Relaxed structures from a DFT study of the gas-phase reaction HfCpCl3 + C6H5OH → Hf(OC6H5)Cl3 + CpH; second reactant: a molecular model of a phenolic hydroxyl, surface modeled: an oxidised carbon mask, or a resist

They can include metastable forms and fragments. Learned potentials proposed many of the starting structures.

The reactants' complex (11 C, 3 Cl, 11 H, 1 Hf and 1 O atoms, singlet), relaxed in ωB97X-D3(BJ):
27
pbc="F F F"
Hf 0.36 -1.506 1.725
C 1.986 -2.86 0.438
H 2.407 -3.736 0.929
C 2.513 -1.546 0.485
H 3.407 -1.233 1.023
C 1.643 -0.7 -0.249
H 1.759 0.375 -0.387
C 0.576 -1.49 -0.745
H -0.274 -1.129 -1.324
C 0.786 -2.826 -0.317
H 0.121 -3.669 -0.503
Cl 1.47 0.084 3.214
Cl 0.708 -3.242 3.297
Cl -1.956 -2.04 1.478
O -0.568 0.675 1.36
H 0.027 1.2 1.925
C -0.935 1.371 0.212
C -2.025 0.909 -0.523
H -2.574 0.033 -0.174
C -2.382 1.588 -1.688
H -3.236 1.234 -2.271
C -1.669 2.715 -2.105
H -1.959 3.242 -3.017
C -0.587 3.167 -1.348
H -0.025 4.051 -1.663
C -0.211 2.494 -0.184
H 0.639 2.84 0.412
